Relaxed structures: P42/mnm MgF2(110) on R-3m NiBr2(0001)

4 cells of MgF2(110) on 7 of NiBr2(0001), with [001] along [1-100]; the film is strained by +4.2% and −1.7% in the plane and −1.0% along its normal. The learned potential PET-MAD placed the film on the substrate, for up to three pairs of terminations. DFT then relaxed up to 6 Å on each side of the interface, with the rest of the substrate held and the rest of the film rigid, and the same atoms of each slab alone.

The interface (42 Br, 96 F, 48 Mg and 21 Ni atoms), relaxed in r2SCAN+rVV10:
207
Lattice="0 6.3097 0 -12.7501 -3.1548 0 0 0 50.4" pbc="T T F"
Br -10.929 0 7.101
Br -7.286 0 7.101
Br -3.643 0 7.101
Br 0 0 7.101
Br -9.107 3.155 7.101
Br -5.464 3.155 7.101
Br -1.821 3.155 7.101
Ni -10.929 -2.103 8.52
Ni -9.107 1.052 8.52
Ni -5.464 1.052 8.52
Ni -1.821 1.052 8.52
Ni -7.286 4.206 8.52
Ni -3.643 4.206 8.52
Ni 0 4.206 8.52
Br -9.107 -1.052 9.939
Br -5.464 -1.052 9.939
Br -10.929 2.103 9.939
Br -7.286 2.103 9.939
Br -3.643 2.103 9.939
Br 0 2.103 9.939
Br -1.821 5.258 9.939
Br -10.929 -2.103 13.172
Br -9.107 1.052 13.172
Br -5.464 1.052 13.172
Br -1.821 1.052 13.172
Br -7.286 4.206 13.172
Br -3.643 4.206 13.172
Br 0 4.206 13.172
Ni -9.107 -1.052 14.591
Ni -5.464 -1.052 14.591
Ni -10.929 2.103 14.591
Ni -7.286 2.103 14.591
Ni -3.643 2.103 14.591
Ni 0 2.103 14.591
Ni -1.821 5.258 14.591
Br -10.929 0 16.01
Br -7.286 0 16.01
Br -3.643 0 16.01
Br 0 0 16.01
Br -9.107 3.155 16.01
Br -5.464 3.155 16.01
Br -1.821 3.155 16.01
Br -5.457 -1.051 19.25
Br -3.646 2.11 19.248
Br -12.745 -1.059 19.254
Br -9.114 -1.049 19.252
Br -10.926 2.112 19.251
Br -7.286 2.091 19.25
Br -1.827 5.25 19.252
Ni -10.929 0.007 20.668
Ni -7.285 -0.008 20.672
Ni -3.644 0.007 20.666
Ni -1.818 3.147 20.672
Ni -9.104 3.154 20.667
Ni -5.466 3.152 20.665
Ni -0.007 6.302 20.673
Br -7.285 4.205 22.039
Br -10.93 -2.104 22.12
Br -12.739 1.051 22.065
Br -9.11 1.051 22.101
Br -5.459 1.052 22.1
Br -1.837 1.05 22.066
Br -3.644 4.205 22.12
F -7.271 2.582 24.649
F -0.89 2.594 24.648
F -0.901 5.749 24.648
F -7.271 -0.547 24.654
Mg -0.894 1.016 25.75
Mg -7.269 4.171 25.742
Mg -0.893 4.171 25.748
F -11.66 -2.142 25.805
F -9.255 -2.14 25.784
F -11.655 1.016 25.78
F -9.254 1.014 25.819
Mg -7.269 1.017 25.764
F -5.283 1.014 25.811
F -2.882 1.015 25.786
F -5.283 4.169 25.778
F -2.877 4.168 25.81
Mg -10.457 -0.564 25.972
Mg -4.081 -0.565 25.972
Mg -10.455 2.593 25.973
Mg -4.082 2.593 25.973
F -7.265 -0.571 27.155
F -7.266 2.599 27.154
F -0.889 2.591 27.151
F -0.889 5.746 27.151
F -10.459 -0.567 27.886
F -4.084 -0.567 27.886
F -10.458 2.59 27.887
F -4.084 2.59 27.886
F -12.391 -2.143 29.138
Mg -7.268 -0.567 29.106
F -12.39 1.012 29.135
F -8.521 1.011 29.134
F -6.016 1.012 29.136
F -2.147 1.012 29.134
Mg -7.268 2.59 29.106
Mg -0.893 2.589 29.105
F -8.523 4.166 29.138
F -6.015 4.166 29.14
F -2.146 4.167 29.136
Mg -0.893 5.744 29.104
Mg -10.457 -2.143 29.169
Mg -10.456 1.011 29.168
Mg -4.082 1.011 29.168
Mg -4.08 4.166 29.169
F -10.456 -0.566 30.4
F -4.081 -0.566 30.4
F -10.456 2.589 30.4
F -4.081 2.589 30.4
F -7.269 -0.566 31.096
F -7.269 2.589 31.096
F -0.893 2.589 31.096
F -0.893 5.744 31.096
F -11.704 -2.139 32.355
F -9.207 -2.146 32.353
Mg -10.456 -0.565 32.354
Mg -4.081 -0.565 32.354
F -11.704 1.016 32.355
F -9.207 1.008 32.353
Mg -7.268 1.011 32.354
F -5.329 1.016 32.355
F -2.833 1.008 32.353
Mg -0.893 1.011 32.354
Mg -10.456 2.59 32.354
Mg -4.081 2.59 32.354
Mg -7.268 4.166 32.354
F -5.329 4.171 32.355
F -2.833 4.163 32.353
Mg -0.893 4.166 32.354
F -7.269 -0.566 33.611
F -7.269 2.589 33.611
F -0.894 2.589 33.611
F -0.894 5.744 33.611
F -10.456 -0.566 34.307
F -4.081 -0.566 34.307
F -10.456 2.589 34.307
F -4.081 2.589 34.307
F -12.395 -2.146 35.564
Mg -10.456 -2.143 35.565
Mg -7.268 -0.565 35.565
F -12.395 1.008 35.564
Mg -10.456 1.011 35.565
F -8.517 1.016 35.566
F -6.02 1.008 35.564
Mg -4.081 1.011 35.565
F -2.142 1.016 35.566
Mg -7.268 2.59 35.565
Mg -0.893 2.59 35.565
F -8.517 4.171 35.566
F -6.02 4.163 35.564
Mg -4.081 4.166 35.565
F -2.142 4.171 35.566
Mg -0.893 5.745 35.565
F -10.456 -0.566 36.822
F -4.081 -0.566 36.822
F -10.456 2.589 36.822
F -4.081 2.589 36.822
F -7.269 -0.566 37.518
F -7.269 2.589 37.518
F -0.893 2.589 37.518
F -0.893 5.744 37.518
Mg -7.267 1.012 38.739
Mg -0.892 1.012 38.739
Mg -7.267 4.166 38.739
Mg -0.892 4.166 38.739
F -11.709 -2.143 38.786
F -9.2 -2.143 38.789
Mg -10.455 -0.566 38.824
Mg -4.08 -0.566 38.824
F -11.709 1.012 38.786
F -9.2 1.012 38.789
F -5.334 1.012 38.786
F -2.825 1.012 38.789
Mg -10.455 2.589 38.824
Mg -4.08 2.589 38.824
F -5.334 4.167 38.786
F -2.825 4.166 38.789
F -7.265 -0.566 40.016
F -7.265 2.589 40.016
F -0.89 2.589 40.016
F -0.89 5.743 40.016
F -10.46 -0.565 40.783
F -4.085 -0.565 40.783
F -10.46 2.589 40.783
F -4.085 2.589 40.783
Mg -7.269 -0.564 41.917
Mg -7.269 2.59 41.917
Mg -0.894 2.59 41.917
Mg -0.894 5.745 41.917
F -12.444 -2.142 42.128
F -12.444 1.013 42.128
F -8.468 1.012 42.115
F -6.069 1.012 42.128
F -2.093 1.012 42.115
F -8.468 4.167 42.115
F -6.069 4.167 42.128
F -2.093 4.167 42.115
Mg -10.455 -2.141 42.188
Mg -10.455 1.013 42.188
Mg -4.08 1.014 42.188
Mg -4.08 4.168 42.188
F -10.445 -0.564 43.298
F -4.07 -0.564 43.298
F -10.445 2.59 43.298
F -4.07 2.59 43.298

The strained slab of P42/mnm MgF2(110) alone (96 F and 48 Mg atoms), relaxed in r2SCAN+rVV10:
144
Lattice="0 6.3097 0 -12.7501 -3.1548 0 0 0 32" pbc="T T F"
F -7.239 -0.568 6.665
F -7.24 2.587 6.665
F -0.864 2.586 6.664
F -0.863 5.741 6.665
F -9.257 -2.146 7.81
F -9.256 1.01 7.809
Mg -7.266 1.01 7.759
F -2.881 1.009 7.809
Mg -0.891 1.009 7.758
Mg -7.267 4.164 7.759
F -2.881 4.165 7.81
Mg -0.891 4.164 7.758
F -11.656 -2.145 7.87
F -11.657 1.009 7.87
F -5.281 1.009 7.87
F -5.281 4.164 7.87
Mg -10.454 -0.568 8.033
Mg -4.08 -0.568 8.032
Mg -10.455 2.587 8.032
Mg -4.08 2.587 8.032
F -7.292 -0.568 9.18
F -7.292 2.587 9.18
F -0.917 2.587 9.18
F -0.917 5.742 9.179
F -10.44 -0.568 9.938
F -4.065 -0.568 9.938
F -10.44 2.587 9.938
F -4.065 2.587 9.938
Mg -7.269 -0.568 11.136
Mg -7.269 2.587 11.136
Mg -0.895 2.587 11.136
Mg -0.894 5.742 11.136
F -12.388 -2.145 11.166
Mg -10.453 -2.145 11.216
F -12.388 1.009 11.165
Mg -10.453 1.009 11.216
F -8.519 1.01 11.184
F -6.013 1.009 11.166
Mg -4.078 1.009 11.217
F -2.144 1.009 11.185
F -8.519 4.164 11.185
F -6.013 4.164 11.166
Mg -4.078 4.164 11.216
F -2.144 4.164 11.184
F -10.457 -0.568 12.441
F -4.082 -0.568 12.441
F -10.457 2.587 12.441
F -4.082 2.587 12.441
F -7.269 -0.568 13.137
F -7.269 2.587 13.137
F -0.894 2.587 13.137
F -0.894 5.742 13.137
F -11.705 -2.14 14.396
F -9.208 -2.148 14.395
Mg -10.457 -0.567 14.395
Mg -4.082 -0.567 14.395
F -11.705 1.014 14.396
F -9.208 1.006 14.395
Mg -7.269 1.009 14.395
F -5.33 1.014 14.396
F -2.833 1.006 14.395
Mg -0.894 1.01 14.395
Mg -10.457 2.588 14.395
Mg -4.082 2.588 14.395
Mg -7.269 4.164 14.395
F -5.33 4.169 14.396
F -2.833 4.161 14.395
Mg -0.894 4.164 14.395
F -7.27 -0.568 15.652
F -7.27 2.587 15.652
F -0.895 2.587 15.652
F -0.895 5.742 15.652
F -10.457 -0.568 16.348
F -4.082 -0.568 16.348
F -10.457 2.587 16.348
F -4.082 2.587 16.348
F -12.396 -2.148 17.606
Mg -10.457 -2.145 17.606
Mg -7.269 -0.567 17.606
F -12.396 1.006 17.606
Mg -10.457 1.009 17.606
F -8.518 1.014 17.607
F -6.021 1.006 17.606
Mg -4.082 1.009 17.606
F -2.143 1.014 17.607
Mg -7.269 2.588 17.606
Mg -0.894 2.588 17.606
F -8.518 4.169 17.607
F -6.021 4.161 17.606
Mg -4.082 4.164 17.606
F -2.143 4.169 17.607
Mg -0.894 5.743 17.606
F -10.457 -0.568 18.863
F -4.082 -0.568 18.863
F -10.457 2.587 18.863
F -4.082 2.587 18.863
F -7.269 -0.568 19.559
F -7.269 2.587 19.559
F -0.894 2.587 19.559
F -0.894 5.742 19.559
F -11.71 -2.145 20.828
F -9.201 -2.145 20.83
F -11.71 1.01 20.828
F -9.201 1.01 20.83
Mg -7.268 1.01 20.781
F -5.335 1.01 20.828
F -2.826 1.01 20.83
Mg -0.893 1.01 20.781
Mg -7.268 4.165 20.781
F -5.335 4.165 20.828
F -2.826 4.164 20.83
Mg -0.893 4.165 20.781
Mg -10.456 -0.568 20.865
Mg -4.081 -0.567 20.865
Mg -10.456 2.587 20.865
Mg -4.081 2.587 20.865
F -7.266 -0.568 22.057
F -7.266 2.587 22.057
F -0.891 2.587 22.057
F -0.891 5.741 22.057
F -10.461 -0.567 22.824
F -4.086 -0.567 22.824
F -10.461 2.587 22.824
F -4.086 2.588 22.824
Mg -7.27 -0.566 23.958
Mg -7.27 2.588 23.958
Mg -0.895 2.588 23.958
Mg -0.895 5.743 23.958
F -12.445 -2.144 24.169
Mg -10.456 -2.143 24.229
F -12.445 1.011 24.169
Mg -10.456 1.012 24.229
F -8.469 1.01 24.156
F -6.07 1.011 24.169
Mg -4.081 1.012 24.229
F -2.094 1.01 24.156
F -8.469 4.165 24.156
F -6.07 4.165 24.169
Mg -4.081 4.167 24.229
F -2.094 4.165 24.156
F -10.446 -0.566 25.339
F -4.071 -0.566 25.339
F -10.446 2.588 25.339
F -4.071 2.588 25.339
